MnVF6 (R-3)

MnVF6 was modelled from MnTiF6 (R-3; itself a constructed crystal) by replacing Ti by V.

r2SCAN: meta-GGA DFT (our DFT code), gave the structure
PBEsol: plane-wave DFT (our DFT code), relaxed for itself
PET-OMat-S: machine-learned potential, relaxed for itself
r2SCAN+rVV10: meta-GGA DFT (our DFT code), relaxed for itself

Computing times, on virtual CPUs of a shared AMD EPYC server
Method | k-points | One run
r2SCAN (our DFT code) | 8×8×8 | 75 s on 1 CPU
PBEsol (our DFT code) | 8×8×8 | 53 s on 1 CPU
MVS (VASP) | 8×8×8 | not given
r2SCAN+rVV10 (our DFT code) | 8×8×8 | 72 s on 1 CPU
HSE06 (our DFT code) | 8×8×8 | 61 s on 12 CPUs
HSE06 (VASP) | 4×4×4 | not given
PET-OMat-S | n/a | under 1 s on 1 CPU
One run is the wall time to compute the 8-atom cell from scratch, at fixed geometry with those k-points, plus any analysis of its bands, orbitals and charges, which differs between methods.

r2SCAN often misses the gap of magnetic compounds like this one. The formation energy's elemental references include antiferromagnetic fcc Mn. The density of states is a broadened average over interpolated bands, and can be 20% or more from the value at the Fermi level itself. Bulk MnVF6 was computed with parallel spins. At its relaxed geometry under PBEsol, the lower of two antiparallel starts ends about 20 meV per magnetic atom higher, and no other order was tried.

Property | r2SCAN | PBEsol | PET-OMat-S | r2SCAN+rVV10
Formation energy (eV/atom) | −3.075 | −2.654 | n/a | −3.103
Spin moment per atom (μB) | 0.75 | 0.75 | n/a | 0.75
Volume per atom (Å³) | 12.51 | 12.83 | 14.87 | 11.96
Bulk modulus (GPa) | n/a | 21 | 12 | n/a
Density of states at E_F (states/eV per atom) | 0.50 | 0.84 | n/a | 0.47
Shear modulus (GPa) | n/a | 26 | 12 | n/a

It has no band gap in r2SCAN. PBEsol+DMFT in the program w2dynamics has no result, as its self-consistent loop didn't settle.

At 0 K, r2SCAN finds it unstable, with imaginary vibration at the zone centre (down to 778i cm⁻¹), though PBEsol finds no imaginary vibration at the zone centre.

The crystal is trigonal, R-3 (No. 148, hexagonal axes), with a = 5.041 Å, c = 13.639 Å. Its sites are F 18f (0.0176, 0.3824, 0.2466); V 3b (0, 0, 1/2); Mn 3a (0, 0, 0).